Relaxed structures from a DFT study of these cases:
- tetrakis(dimethylamido)molybdenum adsorbed on TiN(111), with a full layer of O in the places of the next N, and H on one O in three
- the reaction O-H* + Mo(NMe2)4 → O-Mo(NMe2)3* + HNMe2 (Mo(NMe2)4 = tetrakis(dimethylamido)molybdenum) on TiN(111), with a full layer of O in the places of the next N, and H on one O in three

They can include metastable forms and reference structures, such as a clean host or a free molecule. Learned potentials proposed many of the starting structures, and made any amorphous part.

A slab (C8H28MoN40O24Ti48), relaxed in r2SCAN+rVV10 with the first 48 atoms held:
149
Lattice="10.3475 0 0 -5.1737 8.9612 0 0 0 32.5" pbc="T T F"
O 1.725 0 6
O 6.898 0 6
O -0.862 1.494 6
O 4.312 1.494 6
O 1.725 2.987 6
O 6.898 2.987 6
O -0.862 4.481 6
O 4.312 4.481 6
O -3.449 5.974 6
O 1.725 5.974 6
O -0.862 7.468 6
O 4.312 7.468 6
Ti 3.449 0 6.95
Ti 8.623 0 6.95
Ti 0.862 1.494 6.95
Ti 6.036 1.494 6.95
Ti -1.725 2.987 6.95
Ti 3.449 2.987 6.95
Ti 0.862 4.481 6.95
Ti 6.036 4.481 6.95
Ti -1.725 5.974 6.95
Ti 3.449 5.974 6.95
Ti -4.312 7.468 6.95
Ti 0.862 7.468 6.95
N 0 0 8.17
N 5.174 0 8.17
N 2.587 1.494 8.17
N 7.761 1.494 8.17
N 0 2.987 8.17
N 5.174 2.987 8.17
N -2.587 4.481 8.17
N 2.587 4.481 8.17
N 0 5.974 8.17
N 5.174 5.974 8.17
N -2.587 7.468 8.17
N 2.587 7.468 8.17
Ti 1.725 0 9.389
Ti 6.898 0 9.389
Ti -0.862 1.494 9.389
Ti 4.312 1.494 9.389
Ti 1.725 2.987 9.389
Ti 6.898 2.987 9.389
Ti -0.862 4.481 9.389
Ti 4.312 4.481 9.389
Ti -3.449 5.974 9.389
Ti 1.725 5.974 9.389
Ti -0.862 7.468 9.389
Ti 4.312 7.468 9.389
N 0.86 1.496 10.612
N 6.034 1.497 10.613
N -1.721 2.987 10.613
N 3.453 2.986 10.613
N 0.859 4.476 10.612
N 6.034 4.477 10.612
N -1.727 5.977 10.612
N 3.447 5.978 10.612
N -4.307 7.467 10.612
N 0.866 7.467 10.613
N -1.727 8.957 10.611
N 3.447 8.957 10.612
Ti 5.173 -0.001 11.834
Ti 2.587 1.491 11.833
Ti 7.76 1.492 11.835
Ti 5.175 2.99 11.849
Ti -2.586 4.478 11.834
Ti 2.585 4.48 11.833
Ti -0.002 5.972 11.834
Ti 5.172 5.973 11.833
Ti 5.173 8.959 11.834
Ti 0.001 2.985 11.851
Ti -2.587 7.468 11.852
Ti 2.583 7.469 11.851
N -0.858 1.503 13.066
N 4.315 1.499 13.069
N 1.711 2.988 13.066
N 6.884 2.985 13.068
N -0.858 4.471 13.069
N 4.317 4.467 13.066
N -3.445 5.982 13.064
N 1.73 5.982 13.066
N -0.875 7.468 13.064
N 4.302 7.467 13.068
N -3.442 8.949 13.065
N 1.733 8.95 13.067
Ti 0.901 1.422 14.238
Ti 6.076 1.418 14.248
Ti 3.364 2.984 14.245
Ti 8.54 2.988 14.246
Ti 6.076 4.551 14.247
Ti 3.491 5.902 14.244
Ti 0.783 7.466 14.236
Ti 3.48 0.052 14.261
Ti 8.668 0.07 14.251
Ti 0.899 4.554 14.251
Ti -1.695 5.921 14.252
Ti 5.976 7.467 14.25
O 2.585 1.495 15.267
O 7.76 1.492 15.275
O 2.584 4.479 15.272
O 7.755 4.48 15.271
O -0.004 5.975 15.278
O 5.169 5.969 15.266
O -5.172 8.959 15.278
O -0.004 8.96 15.272
O 0.001 2.98 15.376
O 5.171 2.985 15.38
O -2.583 7.462 15.39
O 2.59 7.466 15.376
H 0.013 2.959 16.338
H 5.167 2.985 16.342
H 2.586 7.456 16.338
H -2.576 7.443 16.402
H 1.577 0.461 17.291
H -1.216 4.973 17.278
H 5.522 7.317 17.316
H 0.213 7.559 17.301
H -1.699 3.417 17.949
H 1.326 8.733 18.001
C 2.163 0.105 18.144
H 3.151 0.568 18.082
H -0.004 3.966 18.105
C -1.059 4.295 18.119
H 6.245 5.886 18.053
H 1.694 6.987 18.108
C 6.143 6.969 18.148
N -2.879 7.603 18.096
C 0.884 7.737 18.144
H 1.663 0.435 19.066
H 5.62 7.206 19.086
N -1.377 4.944 19.379
Mo -1.601 6.864 19.431
N 0.162 7.654 19.401
H -1.655 3.19 20.511
H 0.006 3.799 20.508
C -1.05 4.107 20.519
H 1.849 7.028 20.524
C 1.045 7.777 20.547
H 1.522 8.767 20.566
N -2.404 7.324 21.118
H 3.659 0.26 21.221
H 6.784 5.582 21.248
H -1.245 4.638 21.451
H 0.482 7.651 21.473
H 1.989 0.206 21.824
C -3.406 6.513 21.793
C -2.237 8.615 21.769
H 5.981 7.039 21.87
H -3.087 6.267 22.816
H -1.874 8.489 22.799

A slab (C8H28MoN40O24Ti48), relaxed in r2SCAN+rVV10 with the first 48 atoms held:
149
Lattice="10.3475 0 0 -5.1737 8.9612 0 0 0 32.5" pbc="T T F"
O 1.725 0 6
O 6.898 0 6
O -0.862 1.494 6
O 4.312 1.494 6
O 1.725 2.987 6
O 6.898 2.987 6
O -0.862 4.481 6
O 4.312 4.481 6
O -3.449 5.974 6
O 1.725 5.974 6
O -0.862 7.468 6
O 4.312 7.468 6
Ti 3.449 0 6.95
Ti 8.623 0 6.95
Ti 0.862 1.494 6.95
Ti 6.036 1.494 6.95
Ti -1.725 2.987 6.95
Ti 3.449 2.987 6.95
Ti 0.862 4.481 6.95
Ti 6.036 4.481 6.95
Ti -1.725 5.974 6.95
Ti 3.449 5.974 6.95
Ti -4.312 7.468 6.95
Ti 0.862 7.468 6.95
N 0 0 8.17
N 5.174 0 8.17
N 2.587 1.494 8.17
N 7.761 1.494 8.17
N 0 2.987 8.17
N 5.174 2.987 8.17
N -2.587 4.481 8.17
N 2.587 4.481 8.17
N 0 5.974 8.17
N 5.174 5.974 8.17
N -2.587 7.468 8.17
N 2.587 7.468 8.17
Ti 1.725 0 9.389
Ti 6.898 0 9.389
Ti -0.862 1.494 9.389
Ti 4.312 1.494 9.389
Ti 1.725 2.987 9.389
Ti 6.898 2.987 9.389
Ti -0.862 4.481 9.389
Ti 4.312 4.481 9.389
Ti -3.449 5.974 9.389
Ti 1.725 5.974 9.389
Ti -0.862 7.468 9.389
Ti 4.312 7.468 9.389
N 0.863 1.496 10.614
N 6.033 1.492 10.615
N -1.721 2.985 10.611
N 3.451 2.989 10.613
N 0.863 4.484 10.611
N 6.038 4.477 10.612
N -1.722 5.973 10.611
N 3.446 5.977 10.609
N -4.31 7.467 10.611
N 0.859 7.467 10.611
N -1.727 8.959 10.612
N 3.446 8.96 10.611
Ti 2.596 1.493 11.828
Ti 7.757 1.502 11.827
Ti 0.009 2.999 11.844
Ti 5.176 2.989 11.837
Ti -2.585 4.477 11.833
Ti 2.585 4.478 11.837
Ti -0.002 5.974 11.822
Ti 5.166 5.964 11.817
Ti -2.586 7.457 11.838
Ti 2.572 7.472 11.842
Ti -0.004 8.957 11.842
Ti 5.172 8.959 11.82
N -3.445 5.983 13.049
N 1.723 0.006 13.06
N 4.312 1.498 13.073
N 9.48 1.487 13.061
N 1.71 2.985 13.056
N 6.889 2.985 13.072
N -0.862 4.482 13.06
N 4.32 4.471 13.066
N 1.716 5.97 13.062
N -0.854 7.468 13.066
N 4.319 7.47 13.052
N 1.733 8.951 13.057
Ti 6.068 1.412 14.244
Ti 3.364 2.995 14.241
Ti 6.089 4.552 14.242
Ti 3.478 5.967 14.236
Ti 3.448 0.016 14.278
Ti 0.86 1.487 14.288
Ti 8.596 2.979 14.263
Ti 0.871 4.484 14.266
Ti -1.7 5.964 14.255
Ti 0.862 7.473 14.283
Ti 6.026 7.475 14.285
Ti 3.446 8.958 14.299
O -0.014 2.986 15.249
O -2.6 7.465 15.228
O 2.595 7.451 15.232
O 2.585 1.494 15.27
O 7.763 1.49 15.269
O -2.58 4.483 15.279
O 2.593 4.493 15.275
O 5.176 5.977 15.269
O -0.01 8.953 15.29
O 5.172 8.957 15.264
O 5.175 2.988 15.378
O -0.026 5.992 15.507
H 5.176 2.981 16.339
H -0.368 3.71 16.709
H 2.477 5.956 16.672
H -2.519 6.67 16.819
H -1.22 8.65 17.307
H 1.562 3.083 17.463
H 2.007 8.191 17.534
H -2.965 8.755 17.532
H 7.919 3.872 17.587
H 3.691 7.683 17.621
N -0.348 3.894 17.729
Mo 0.004 6.072 17.657
N 2.278 6.092 17.663
N -2.152 6.799 17.769
H 3.096 4.175 17.928
C -2.055 8.271 17.903
C 2.685 7.472 17.998
H 0.385 1.938 18.094
H 8.617 2.321 18.053
C 0.731 2.975 18.155
C -1.66 3.404 18.197
H 4.195 5.499 18.341
C 3.154 5.157 18.386
H 6.873 5.305 18.451
C -3.161 6.309 18.717
H 6.304 6.96 18.708
H -1.912 8.526 18.952
H 2.666 7.588 19.082
H 1.06 3.189 19.172
H -1.815 3.642 19.251
H 2.843 5.096 19.431
H 0.363 8.475 19.383
N 0.092 6.392 19.588
H -2.739 6.299 19.724
C 0.256 7.718 20.161
H -0.137 4.42 20.277
C 0.013 5.422 20.666
H 1.145 7.765 20.806
H -0.606 7.991 20.789
H 0.93 5.425 21.274
H -0.819 5.654 21.349

A slab (C8H28MoN40O24Ti48), relaxed in r2SCAN+rVV10 with the first 48 atoms held:
149
Lattice="10.3475 0 0 -5.1737 8.9612 0 0 0 32.5" pbc="T T F"
O 1.725 0 6
O 6.898 0 6
O -0.862 1.494 6
O 4.312 1.494 6
O 1.725 2.987 6
O 6.898 2.987 6
O -0.862 4.481 6
O 4.312 4.481 6
O -3.449 5.974 6
O 1.725 5.974 6
O -0.862 7.468 6
O 4.312 7.468 6
Ti 3.449 0 6.95
Ti 8.623 0 6.95
Ti 0.862 1.494 6.95
Ti 6.036 1.494 6.95
Ti -1.725 2.987 6.95
Ti 3.449 2.987 6.95
Ti 0.862 4.481 6.95
Ti 6.036 4.481 6.95
Ti -1.725 5.974 6.95
Ti 3.449 5.974 6.95
Ti -4.312 7.468 6.95
Ti 0.862 7.468 6.95
N 0 0 8.17
N 5.174 0 8.17
N 2.587 1.494 8.17
N 7.761 1.494 8.17
N 0 2.987 8.17
N 5.174 2.987 8.17
N -2.587 4.481 8.17
N 2.587 4.481 8.17
N 0 5.974 8.17
N 5.174 5.974 8.17
N -2.587 7.468 8.17
N 2.587 7.468 8.17
Ti 1.725 0 9.389
Ti 6.898 0 9.389
Ti -0.862 1.494 9.389
Ti 4.312 1.494 9.389
Ti 1.725 2.987 9.389
Ti 6.898 2.987 9.389
Ti -0.862 4.481 9.389
Ti 4.312 4.481 9.389
Ti -3.449 5.974 9.389
Ti 1.725 5.974 9.389
Ti -0.862 7.468 9.389
Ti 4.312 7.468 9.389
N 0.86 1.497 10.612
N 6.033 1.497 10.613
N -1.721 2.987 10.612
N 3.453 2.986 10.612
N 0.86 4.477 10.612
N 6.034 4.476 10.612
N -1.727 5.978 10.613
N 3.447 5.977 10.612
N -4.307 7.467 10.612
N 0.866 7.467 10.613
N -1.726 8.957 10.612
N 3.447 8.957 10.612
Ti 2.586 1.492 11.833
Ti 7.759 1.493 11.833
Ti -2.586 4.479 11.834
Ti 2.587 4.478 11.835
Ti -0.001 5.973 11.834
Ti 5.172 5.973 11.834
Ti 0 8.96 11.836
Ti 5.174 8.959 11.834
Ti 0 2.987 11.85
Ti 5.174 2.986 11.852
Ti -2.587 7.468 11.852
Ti 2.587 7.467 11.852
N -0.858 1.503 13.064
N 4.317 1.503 13.069
N 1.712 2.987 13.066
N 6.885 2.985 13.067
N -0.856 4.468 13.067
N 4.317 4.468 13.067
N -3.444 5.983 13.067
N 1.728 5.984 13.067
N -0.875 7.467 13.069
N 4.299 7.466 13.065
N -3.442 8.948 13.067
N 1.729 8.949 13.067
Ti 8.66 0.067 14.24
Ti 0.903 1.424 14.24
Ti 6.078 1.421 14.25
Ti 3.365 2.984 14.247
Ti 8.539 2.984 14.247
Ti 6.074 4.548 14.244
Ti 0.901 4.551 14.249
Ti -1.683 5.903 14.246
Ti 3.488 5.903 14.24
Ti 5.952 7.466 14.248
Ti 3.489 0.07 14.251
Ti 0.779 7.466 14.252
O 10.346 0 15.268
O 2.583 1.491 15.277
O 7.763 1.491 15.277
O 2.584 4.477 15.269
O 7.761 4.477 15.266
O -0.001 5.97 15.278
O 5.173 5.971 15.279
O -0.001 8.959 15.275
O -0.001 2.984 15.384
O 5.173 2.986 15.385
O -2.587 7.467 15.384
O 2.588 7.467 15.382
H 0 2.984 16.346
H 5.171 2.977 16.347
H -2.579 7.472 16.347
H 2.589 7.47 16.345
H 1.286 0.264 17.304
H 9.157 0.29 17.338
H 3.812 5.801 17.4
H 6.604 5.784 17.377
H 3.282 4.191 17.889
H 7.103 4.16 17.851
H -2.08 5.481 17.935
H 2.144 5.535 17.968
C 7.209 5.226 18.097
C 3.198 5.261 18.127
C -3.909 8.933 18.36
C 4.027 8.959 18.394
H -3.026 8.325 18.581
H 3.139 8.37 18.639
N 5.229 8.181 18.659
H 1.332 0.891 18.962
H 9.171 0.919 18.996
N 6.787 5.517 19.459
N 3.632 5.558 19.483
Mo 5.226 6.611 19.782
H 3.177 3.63 20.24
H 7.179 3.564 20.185
C 7.394 4.616 20.421
H -1.86 4.732 20.423
C 2.999 4.693 20.461
H 1.911 4.846 20.468
H 7.026 4.828 21.426
H 3.381 4.907 21.46
N 5.255 7.199 21.628
H -3 7.286 21.752
H 3.171 7.406 21.758
C -3.878 7.617 22.309
C 4.069 7.694 22.308
H -3.826 8.71 22.42
H 4.079 8.79 22.405
H -3.827 7.184 23.318
H 3.998 7.277 23.322

A slab (C8H28MoN40O24Ti48), relaxed in r2SCAN+rVV10 with the first 48 atoms held:
149
Lattice="10.3475 0 0 -5.1737 8.9612 0 0 0 32.5" pbc="T T F"
O 1.725 0 6
O 6.898 0 6
O -0.862 1.494 6
O 4.312 1.494 6
O 1.725 2.987 6
O 6.898 2.987 6
O -0.862 4.481 6
O 4.312 4.481 6
O -3.449 5.974 6
O 1.725 5.974 6
O -0.862 7.468 6
O 4.312 7.468 6
Ti 3.449 0 6.95
Ti 8.623 0 6.95
Ti 0.862 1.494 6.95
Ti 6.036 1.494 6.95
Ti -1.725 2.987 6.95
Ti 3.449 2.987 6.95
Ti 0.862 4.481 6.95
Ti 6.036 4.481 6.95
Ti -1.725 5.974 6.95
Ti 3.449 5.974 6.95
Ti -4.312 7.468 6.95
Ti 0.862 7.468 6.95
N 0 0 8.17
N 5.174 0 8.17
N 2.587 1.494 8.17
N 7.761 1.494 8.17
N 0 2.987 8.17
N 5.174 2.987 8.17
N -2.587 4.481 8.17
N 2.587 4.481 8.17
N 0 5.974 8.17
N 5.174 5.974 8.17
N -2.587 7.468 8.17
N 2.587 7.468 8.17
Ti 1.725 0 9.389
Ti 6.898 0 9.389
Ti -0.862 1.494 9.389
Ti 4.312 1.494 9.389
Ti 1.725 2.987 9.389
Ti 6.898 2.987 9.389
Ti -0.862 4.481 9.389
Ti 4.312 4.481 9.389
Ti -3.449 5.974 9.389
Ti 1.725 5.974 9.389
Ti -0.862 7.468 9.389
Ti 4.312 7.468 9.389
N 3.449 0 10.614
N 0.861 1.5 10.615
N 6.037 1.488 10.609
N 3.451 2.987 10.613
N 8.622 2.984 10.613
N 0.86 4.482 10.616
N 6.035 4.475 10.612
N -1.728 5.979 10.612
N 3.449 5.974 10.609
N -4.308 7.471 10.616
N 0.864 7.467 10.613
N 3.447 8.958 10.609
Ti -0.005 0.012 11.83
Ti 2.578 1.492 11.837
Ti 7.761 1.488 11.836
Ti -0.011 2.997 11.843
Ti 5.181 2.967 11.842
Ti -2.578 4.488 11.831
Ti 2.588 4.474 11.826
Ti -0.014 5.983 11.847
Ti 5.179 5.97 11.821
Ti -0.006 8.956 11.824
Ti -2.581 7.48 11.856
Ti 2.591 7.461 11.851
N 6.893 2.996 13.044
N 6.9 0.009 13.055
N -0.856 1.489 13.075
N 4.308 1.504 13.051
N 1.721 2.984 13.072
N -0.857 4.459 13.069
N 4.299 4.488 13.061
N -3.448 5.972 13.065
N 1.733 5.98 13.054
N -0.869 7.471 13.08
N 4.297 7.463 13.056
N -3.431 8.946 13.07
Ti 3.5 0.067 14.245
Ti 0.917 1.414 14.249
Ti 6.043 1.507 14.243
Ti 8.548 2.96 14.23
Ti 0.902 4.549 14.235
Ti -1.694 5.889 14.237
Ti 0.866 7.472 14.227
Ti 5.949 7.457 14.224
Ti 8.631 0.009 14.283
Ti 3.444 3 14.288
Ti 6.015 4.495 14.256
Ti 3.439 5.985 14.326
O 7.743 1.449 15.35
O 2.59 1.498 15.271
O 5.165 2.969 15.285
O 2.588 4.478 15.277
O 7.742 4.471 15.272
O -0.006 5.975 15.275
O 5.17 5.966 15.269
O 2.579 7.465 15.263
O -5.171 8.958 15.265
O 0.01 2.985 15.375
O -2.603 7.462 15.358
O 5.23 0.063 15.474
H 0.057 3.005 16.335
H -2.695 7.445 16.314
H 6.82 3.289 16.531
H 0.219 7.163 16.657
H 3.413 8.35 17.08
Mo 5.984 0.844 17.248
H 3.669 2.659 17.235
H 8.775 2.335 17.517
N 6.789 3.008 17.509
H 5.048 4.181 17.622
H -1.494 6.26 17.618
N 0.225 7.49 17.626
H -1.766 4.099 17.665
H 2.114 6.589 17.714
H -1.806 8.011 17.875
C 8.183 3.126 17.968
H 9.511 0.464 18.144
H 2.534 1.641 18.109
C -1.136 7.178 18.097
C 3.483 8.733 18.094
C 3.495 2.168 18.188
C 5.972 4.036 18.174
H 6.511 4.99 18.186
H 0.797 5.567 18.304
C 1.187 6.592 18.281
N 7.427 0.429 18.5
N 4.556 1.211 18.489
H 3.713 7.893 18.765
H 3.4 2.924 18.981
H 8.228 3.043 19.052
H 5.754 3.733 19.2
H -1.143 7.023 19.174
H 1.377 6.923 19.304
C 4.311 0.633 19.802
H 3.289 0.244 19.892
C 7.48 0.752 19.914
H -0.157 8.796 20.017
H 8.462 1.164 20.18
H 6.717 1.478 20.188
H 2.168 8.813 20.534
H 4.421 1.408 20.575

A slab (C8H28MoN40O24Ti48), relaxed in r2SCAN+rVV10 with the first 48 atoms held:
149
Lattice="10.3475 0 0 -5.1737 8.9612 0 0 0 32.5" pbc="T T F"
O 1.725 0 6
O 6.898 0 6
O -0.862 1.494 6
O 4.312 1.494 6
O 1.725 2.987 6
O 6.898 2.987 6
O -0.862 4.481 6
O 4.312 4.481 6
O -3.449 5.974 6
O 1.725 5.974 6
O -0.862 7.468 6
O 4.312 7.468 6
Ti 3.449 0 6.95
Ti 8.623 0 6.95
Ti 0.862 1.494 6.95
Ti 6.036 1.494 6.95
Ti -1.725 2.987 6.95
Ti 3.449 2.987 6.95
Ti 0.862 4.481 6.95
Ti 6.036 4.481 6.95
Ti -1.725 5.974 6.95
Ti 3.449 5.974 6.95
Ti -4.312 7.468 6.95
Ti 0.862 7.468 6.95
N 0 0 8.17
N 5.174 0 8.17
N 2.587 1.494 8.17
N 7.761 1.494 8.17
N 0 2.987 8.17
N 5.174 2.987 8.17
N -2.587 4.481 8.17
N 2.587 4.481 8.17
N 0 5.974 8.17
N 5.174 5.974 8.17
N -2.587 7.468 8.17
N 2.587 7.468 8.17
Ti 1.725 0 9.389
Ti 6.898 0 9.389
Ti -0.862 1.494 9.389
Ti 4.312 1.494 9.389
Ti 1.725 2.987 9.389
Ti 6.898 2.987 9.389
Ti -0.862 4.481 9.389
Ti 4.312 4.481 9.389
Ti -3.449 5.974 9.389
Ti 1.725 5.974 9.389
Ti -0.862 7.468 9.389
Ti 4.312 7.468 9.389
N 0.86 1.496 10.612
N 6.034 1.497 10.613
N -1.72 2.987 10.613
N 3.454 2.986 10.612
N 0.859 4.476 10.612
N 6.034 4.477 10.612
N -1.727 5.977 10.612
N 3.447 5.977 10.613
N -4.307 7.467 10.612
N 0.866 7.467 10.612
N -1.727 8.957 10.611
N 3.447 8.957 10.612
Ti 2.587 1.493 11.834
Ti 7.76 1.493 11.835
Ti -2.586 4.478 11.833
Ti 2.586 4.477 11.833
Ti -0.001 5.973 11.833
Ti 5.173 5.975 11.833
Ti 2.584 7.468 11.849
Ti -0.001 8.96 11.834
Ti 5.173 8.958 11.834
Ti 0.001 2.984 11.851
Ti 5.175 2.989 11.851
Ti -2.587 7.467 11.852
N -0.859 1.504 13.067
N 4.315 1.5 13.069
N 1.712 2.987 13.066
N 6.885 2.985 13.066
N -0.859 4.472 13.069
N 4.315 4.466 13.066
N -3.445 5.984 13.065
N 1.731 5.983 13.065
N -0.874 7.467 13.063
N 4.302 7.466 13.069
N -3.445 8.949 13.064
N 1.732 8.948 13.067
Ti 8.666 0.07 14.249
Ti 0.901 1.425 14.237
Ti 6.075 1.42 14.246
Ti 3.364 2.981 14.25
Ti 8.537 2.989 14.25
Ti 6.076 4.548 14.239
Ti 0.902 4.55 14.246
Ti 3.492 5.9 14.245
Ti 0.779 7.466 14.245
Ti 3.478 0.05 14.253
Ti -1.695 5.921 14.251
Ti 5.971 7.467 14.26
O 2.585 1.487 15.278
O 7.759 1.491 15.276
O 2.585 4.477 15.272
O 7.758 4.482 15.278
O 0.004 5.971 15.266
O 5.17 5.969 15.267
O -0.001 8.955 15.271
O 5.173 8.957 15.271
O -0.004 2.988 15.376
O 5.176 2.99 15.375
O -2.587 7.473 15.39
O 2.586 7.465 15.38
H 0.003 2.984 16.339
H 5.186 3.008 16.338
H 2.58 7.459 16.342
H -2.577 7.492 16.402
H 1.064 0.858 17.312
H 4.067 0.924 17.28
H -1.328 5.628 17.308
H 6.579 5.619 17.288
H -0.511 1.206 18.023
H 5.64 1.325 17.967
C 4.556 1.422 18.12
H 0.791 2.426 18.114
H 4.292 2.494 18.086
C -1.347 6.328 18.149
C 6.588 6.3 18.145
H 5.69 6.919 18.084
H -0.463 6.964 18.067
N -2.562 7.151 18.105
C 0.571 1.344 18.157
H -1.291 5.743 19.08
H 6.552 5.696 19.064
N 1.027 0.779 19.414
N 4.147 0.833 19.383
Mo -2.567 8.627 19.44
H 5.786 1.514 20.519
C 4.687 1.557 20.519
H 0.709 2.557 20.526
H 4.404 2.62 20.497
H -0.616 1.385 20.587
C 0.479 1.482 20.559
N -2.54 7.705 21.127
H -0.449 7.596 21.238
H 5.723 7.507 21.252
H 0.881 1.071 21.486
H 4.328 1.124 21.454
C -3.73 7.197 21.794
C -1.326 7.255 21.79
H 6.624 6.1 21.855
H -1.287 6.159 21.864
H -3.797 7.58 22.822
H -1.267 7.652 22.814

A slab (C8H28MoN40O24Ti48), relaxed in r2SCAN+rVV10 with the first 48 atoms held:
149
Lattice="10.3475 0 0 -5.1737 8.9612 0 0 0 32.5" pbc="T T F"
O 1.725 0 6
O 6.898 0 6
O -0.862 1.494 6
O 4.312 1.494 6
O 1.725 2.987 6
O 6.898 2.987 6
O -0.862 4.481 6
O 4.312 4.481 6
O -3.449 5.974 6
O 1.725 5.974 6
O -0.862 7.468 6
O 4.312 7.468 6
Ti 3.449 0 6.95
Ti 8.623 0 6.95
Ti 0.862 1.494 6.95
Ti 6.036 1.494 6.95
Ti -1.725 2.987 6.95
Ti 3.449 2.987 6.95
Ti 0.862 4.481 6.95
Ti 6.036 4.481 6.95
Ti -1.725 5.974 6.95
Ti 3.449 5.974 6.95
Ti -4.312 7.468 6.95
Ti 0.862 7.468 6.95
N 0 0 8.17
N 5.174 0 8.17
N 2.587 1.494 8.17
N 7.761 1.494 8.17
N 0 2.987 8.17
N 5.174 2.987 8.17
N -2.587 4.481 8.17
N 2.587 4.481 8.17
N 0 5.974 8.17
N 5.174 5.974 8.17
N -2.587 7.468 8.17
N 2.587 7.468 8.17
Ti 1.725 0 9.389
Ti 6.898 0 9.389
Ti -0.862 1.494 9.389
Ti 4.312 1.494 9.389
Ti 1.725 2.987 9.389
Ti 6.898 2.987 9.389
Ti -0.862 4.481 9.389
Ti 4.312 4.481 9.389
Ti -3.449 5.974 9.389
Ti 1.725 5.974 9.389
Ti -0.862 7.468 9.389
Ti 4.312 7.468 9.389
N 0.86 1.496 10.612
N 6.034 1.497 10.613
N -1.721 2.987 10.612
N 3.454 2.987 10.612
N 0.86 4.476 10.612
N 6.033 4.477 10.612
N -1.727 5.977 10.612
N 3.446 5.978 10.613
N -4.307 7.467 10.613
N 0.867 7.467 10.613
N -1.726 8.957 10.612
N 3.446 8.957 10.612
Ti 2.586 1.492 11.833
Ti 7.76 1.492 11.834
Ti 2.587 4.478 11.834
Ti 7.76 4.479 11.833
Ti -0.002 5.973 11.834
Ti 5.171 5.973 11.834
Ti 0.001 8.958 11.834
Ti 5.172 8.959 11.834
Ti 0 2.987 11.852
Ti 5.174 2.988 11.852
Ti -2.586 7.468 11.852
Ti 2.587 7.468 11.854
N -0.858 1.501 13.066
N 4.317 1.503 13.066
N 1.712 2.987 13.066
N 6.884 2.986 13.067
N -0.856 4.469 13.066
N 4.318 4.469 13.068
N -3.444 5.983 13.067
N 1.729 5.982 13.068
N -0.876 7.466 13.067
N 4.298 7.467 13.069
N -3.443 8.949 13.065
N 1.73 8.949 13.068
Ti 3.491 0.069 14.247
Ti 8.663 0.069 14.248
Ti 0.903 1.423 14.239
Ti 6.076 1.421 14.246
Ti 3.366 2.988 14.246
Ti 8.542 2.987 14.24
Ti 6.075 4.552 14.249
Ti -1.683 5.902 14.246
Ti 3.49 5.901 14.247
Ti 0.778 7.467 14.247
Ti 5.953 7.467 14.246
Ti 0.903 4.55 14.25
O 0.001 0.001 15.277
O 5.174 -0.001 15.277
O 2.589 1.49 15.265
O 7.761 1.494 15.278
O 2.585 4.476 15.277
O 7.757 4.48 15.268
O -0.002 5.97 15.277
O 5.173 5.975 15.277
O -0.001 2.984 15.377
O 5.173 2.985 15.384
O -2.589 7.467 15.382
O 2.581 7.458 15.38
H 0 2.981 16.34
H 5.17 2.984 16.346
H 2.554 7.419 16.342
H -2.588 7.469 16.344
H 4.417 7.948 17.33
H 7.264 0.339 17.35
H 0.962 1.139 17.458
H 8.305 2.891 17.471
H 1.967 2.598 17.656
H -1.258 4.482 17.658
H 2.601 1.017 18.102
C 1.689 1.633 18.106
C -1.956 3.767 18.118
H 7.408 4.26 18.131
C 7.403 0.299 18.438
C 4.32 8.037 18.419
N 8.816 0.31 18.787
H 3.788 7.154 18.802
H 5.332 8.029 18.831
H 1.724 8.364 18.828
H 6.907 1.178 18.857
N 1.165 1.781 19.455
N -1.549 3.38 19.461
Mo -0.721 1.681 19.867
H 2.451 3.392 19.96
H -0.74 5.278 19.956
C 2.131 2.411 20.34
C -1.444 4.528 20.345
H 3.032 1.788 20.436
H -2.42 5.022 20.456
H 1.703 2.547 21.335
H -1.105 4.216 21.335
N 9.396 1.281 21.755
H 0.79 0.119 21.885
H 7.543 2.248 21.912
C -0.122 0.313 22.452
C 8.159 1.54 22.47
H 7.575 0.622 22.629
H 4.529 8.319 22.605
H 0.167 0.69 23.443
H 8.363 1.973 23.459
